Relaxed structures from a DFT study of the etch step (*N)2(*NH)SiF + CHF3(g) → (*N)2SiF2 + *NH(CHF2) (CHF3 breaking the Si-N back bond (to *NH)) on β-Si3N4(0001) with 6.0 NH2 and 6.0 NH per nm²

They can include metastable forms and reference structures, such as a clean host or a free molecule. Learned potentials proposed many of the starting structures, and made any amorphous part.

A slab (CF4H44N68Si45), relaxed in r2SCAN+rVV10 with the first 60 atoms held:
162
Lattice="13.1581 0 0 -6.5791 11.3953 0 0 0 25" pbc="T T F"
H 10.907 0.976 6
H 6.859 1.361 6
H 1.971 1.461 6
H 4.328 4.775 6
H 0.28 5.159 6
H 8.55 5.26 6
H -2.251 8.573 6
H 6.859 8.958 6
H 1.971 9.058 6
H 4.546 1.866 6.36
H -0.657 2.727 6.36
H 9.269 3.005 6.359
H -2.033 5.664 6.36
H 5.922 6.525 6.36
H 2.689 6.803 6.359
H 4.546 9.463 6.36
H -0.657 10.323 6.36
H -3.89 10.602 6.359
N 8.772 0 7.197
Si 10.487 0.212 7.197
Si 7.731 1.379 7.197
Si 1.52 2.207 7.197
N -0.203 2.392 7.197
N 4.609 2.426 7.197
N 8.752 2.779 7.197
N 2.193 3.798 7.197
Si 3.908 4.011 7.197
Si 1.152 5.177 7.197
Si 8.099 6.006 7.197
N -1.97 6.225 7.197
N 6.376 6.191 7.197
N 2.173 6.577 7.197
N -4.386 7.597 7.197
Si -2.672 7.809 7.197
Si 7.731 8.975 7.197
Si 1.52 9.804 7.197
N -0.203 9.989 7.197
N 4.609 10.023 7.197
N -4.406 10.375 7.197
N 4.386 0 8.649
N 10.985 1.02 8.649
N 1.97 1.372 8.649
N 6.783 1.406 8.649
Si 5.059 1.591 8.649
Si -1.152 2.42 8.649
Si 9.251 3.586 8.649
N -2.193 3.799 8.649
N 4.406 4.818 8.649
N 0.203 5.205 8.649
N 8.549 5.171 8.649
Si -1.52 5.389 8.649
Si 5.427 6.218 8.649
Si 2.672 7.384 8.649
N 4.386 7.597 8.649
N -2.173 8.617 8.649
N 1.97 8.969 8.649
N 6.782 9.003 8.649
Si 5.059 9.188 8.649
Si -1.152 10.017 8.649
Si -3.908 11.183 8.649
Si 10.502 0.191 10.122
Si 7.742 1.378 10.093
Si 1.509 2.194 10.136
N -0.237 2.383 10.13
N 4.611 2.417 10.085
N 8.761 2.784 10.092
N 2.179 3.789 10.13
Si 3.903 3.998 10.101
Si 1.157 5.184 10.113
Si 8.079 6.008 10.099
N -1.95 6.224 10.086
N 6.36 6.169 10.09
N 2.176 6.582 10.078
N 8.774 7.592 10.117
Si -2.669 7.803 10.098
Si 7.751 8.987 10.097
Si 1.502 9.803 10.099
N -0.221 9.994 10.094
N 4.639 10.018 10.093
N -4.393 10.391 10.094
N 2.208 11.392 10.122
N 6.802 1.4 11.535
Si 5.088 1.601 11.542
Si -1.266 2.402 11.518
Si 9.214 3.616 11.544
Si -1.507 5.418 11.547
Si 5.406 6.174 11.546
Si 2.707 7.41 11.506
N -2.18 8.599 11.549
N 1.942 8.956 11.538
Si 5.115 9.151 11.521
Si -1.183 10.008 11.549
N 4.387 0.019 11.636
N 1.921 1.371 11.603
N 10.933 3.822 11.581
N 4.377 4.794 11.555
N 0.23 5.231 11.604
N 8.51 5.181 11.56
N 4.417 7.586 11.569
N 6.823 9.007 11.551
Si -3.91 11.197 11.564
N 11.001 0.956 11.661
H -0.125 3.768 12.687
N 4.654 2.502 12.914
N 8.753 2.703 12.915
N 6.395 6.201 12.936
N -2.037 6.26 12.923
N 2.304 6.523 12.874
N 4.563 9.948 12.908
N -0.194 9.963 12.935
N -4.353 10.277 12.913
Si 7.716 1.342 13.001
N -0.247 2.792 12.98
Si 3.857 4.006 13.03
Si 8.087 6.008 13.026
Si -2.699 7.839 13.024
Si 7.738 8.965 13.027
Si 1.494 9.75 13.014
Si 10.416 0.059 13.086
Si 1.248 5.237 13.081
N 2.135 11.347 13.105
Si 1.55 2.03 13.189
N 2.136 3.741 13.209
N 8.761 7.582 13.188
H -2.386 5.63 13.638
H 2.989 6.594 13.619
H 6.038 6.856 13.63
H 4.234 9.29 13.61
H 4.37 1.87 13.652
H 9.288 2.959 13.735
H -3.786 10.466 13.731
H -0.55 10.591 13.651
F 0.571 0.821 13.839
F 2.671 1.517 14.286
C -0.869 2.769 14.278
N 6.772 1.3 14.439
N 4.289 4.896 14.445
N 8.598 5.16 14.448
H -0.378 6.223 14.434
N 2.05 8.942 14.423
N 6.735 8.897 14.432
H 11.791 1.841 14.459
F -1.783 3.768 14.451
N 0.413 5.599 14.527
N -2.234 8.673 14.459
H 5.265 5.071 14.63
H -1.252 8.813 14.641
H 6.128 9.689 14.582
H 6.154 2.059 14.677
H 8.093 4.318 14.687
H 1.709 8.024 14.668
N 10.736 0.372 14.754
H 11.637 0.21 15.178
H 0.245 4.907 15.232
H 2.24 9.515 15.231
H 7.178 0.86 15.25
H 10.119 0.91 15.341
F 0.072 2.946 15.268
H 3.781 4.639 15.279
H 8.679 5.755 15.261
H -2.728 8.393 15.293
H 7.253 8.689 15.276

A slab (CF4H44N68Si45), relaxed in r2SCAN+rVV10 with the first 60 atoms held:
162
Lattice="13.1581 0 0 -6.5791 11.3953 0 0 0 25" pbc="T T F"
H 10.907 0.976 6
H 6.859 1.361 6
H 1.971 1.461 6
H 4.328 4.775 6
H 0.28 5.159 6
H 8.55 5.26 6
H -2.251 8.573 6
H 6.859 8.958 6
H 1.971 9.058 6
H 4.546 1.866 6.36
H -0.657 2.727 6.36
H 9.268 3.005 6.359
H -2.033 5.664 6.36
H 5.922 6.525 6.36
H 2.69 6.803 6.359
H 4.546 9.463 6.36
H -0.657 10.323 6.36
H -3.89 10.602 6.359
N 8.772 0 7.197
Si 10.487 0.212 7.197
Si 7.731 1.378 7.197
Si 1.52 2.207 7.197
N -0.203 2.392 7.197
N 4.609 2.426 7.197
N 8.752 2.779 7.197
N 2.193 3.798 7.197
Si 3.908 4.011 7.197
Si 1.152 5.177 7.197
Si 8.099 6.006 7.197
N -1.97 6.225 7.197
N 6.376 6.19 7.197
N 2.173 6.577 7.197
N -4.386 7.597 7.197
Si -2.672 7.809 7.197
Si 7.731 8.975 7.197
Si 1.52 9.804 7.197
N -0.203 9.989 7.197
N 4.609 10.023 7.197
N -4.406 10.375 7.197
N 4.386 0 8.649
N 10.985 1.02 8.649
N 1.97 1.372 8.649
N 6.782 1.406 8.649
Si 5.059 1.591 8.649
Si -1.152 2.42 8.649
Si 9.251 3.586 8.649
N -2.193 3.798 8.649
N 4.406 4.818 8.649
N 0.203 5.205 8.649
N 8.549 5.171 8.649
Si -1.52 5.39 8.649
Si 5.427 6.218 8.649
Si 2.672 7.384 8.649
N 4.386 7.597 8.649
N -2.173 8.617 8.649
N 1.97 8.969 8.649
N 6.782 9.003 8.649
Si 5.059 9.188 8.649
Si -1.152 10.017 8.649
Si -3.908 11.183 8.649
Si 10.488 0.199 10.113
Si 7.732 1.381 10.096
N 4.607 2.418 10.074
N 8.733 2.794 10.084
Si 3.909 4.005 10.094
Si 1.149 5.171 10.124
Si 8.086 6.02 10.09
N -1.925 6.23 10.095
N 6.372 6.206 10.073
N 2.165 6.578 10.078
N -4.373 7.597 10.116
Si -2.655 7.799 10.101
Si 7.743 8.976 10.092
Si 1.506 9.798 10.102
N -0.215 9.981 10.092
N 4.624 10.021 10.079
N -4.405 10.383 10.086
N 2.189 11.392 10.125
Si 1.511 2.19 10.178
N -0.238 2.378 10.172
N 2.193 3.788 10.162
N 6.777 1.404 11.544
Si 5.065 1.561 11.495
Si 9.18 3.632 11.531
N 4.433 4.83 11.52
Si 5.428 6.233 11.521
Si 2.689 7.396 11.513
N 6.808 9.001 11.54
Si 5.095 9.168 11.508
Si -1.157 9.987 11.55
Si -3.896 11.152 11.544
N 10.961 0.972 11.604
N 2.052 1.371 11.631
Si -1.306 2.445 11.581
N 10.884 3.858 11.561
N 0.23 5.155 11.619
N 8.485 5.199 11.554
Si -1.495 5.402 11.559
N 4.398 7.603 11.569
N -2.173 8.596 11.555
N 1.943 8.956 11.551
N -2.18 11.372 11.615
N 4.451 2.471 12.826
N 2.294 6.435 12.84
N 8.691 2.737 12.898
N -2.022 6.258 12.944
N 6.4 6.261 12.921
N -0.164 9.977 12.937
N 4.555 9.974 12.884
N -4.409 10.307 12.922
Si 7.717 1.347 13.003
Si 3.952 4.131 13.012
Si 8.086 6.034 13.017
Si -2.689 7.84 13.028
Si 7.717 8.967 13.02
Si 1.528 9.773 13.028
Si 10.463 0.118 13.079
Si 1.235 5.124 13.081
N -0.764 2.55 13.216
N -4.391 7.605 13.179
N 2.163 11.373 13.155
Si 2.404 1.992 13.251
N 2.278 3.731 13.294
H -0.238 1.761 13.568
H 9.361 2.849 13.65
H -2.527 5.651 13.59
H 6.061 6.954 13.589
H 4.257 9.331 13.61
H 4.882 2.074 13.66
H 2.845 6.657 13.661
H -3.822 10.48 13.73
H -0.6 10.511 13.682
F 1.154 1.394 14.142
H -1.221 4.392 14.059
F 3.305 1.091 14.319
C -1.183 3.334 14.253
N 6.719 1.419 14.418
N 8.629 5.219 14.429
N 2.064 8.935 14.428
N 6.715 8.884 14.425
N 4.524 4.82 14.453
N -2.23 8.694 14.453
H 8.358 4.273 14.637
H 5.439 5.217 14.568
N 0.556 5.564 14.598
H -0.215 6.219 14.565
H 6.071 9.642 14.6
N 10.955 0.436 14.694
H 1.673 8.045 14.702
H -1.252 8.778 14.681
H 6.518 2.33 14.809
F 10.645 3.1 14.797
H 11.947 0.445 14.893
H 6.935 0.775 15.164
H 10.528 1.187 15.211
H 2.344 9.496 15.219
H 3.994 4.691 15.299
H 0.416 4.875 15.318
H 8.728 5.776 15.263
H -2.779 8.488 15.275
H 7.221 8.653 15.269
F -0.429 3.085 15.371
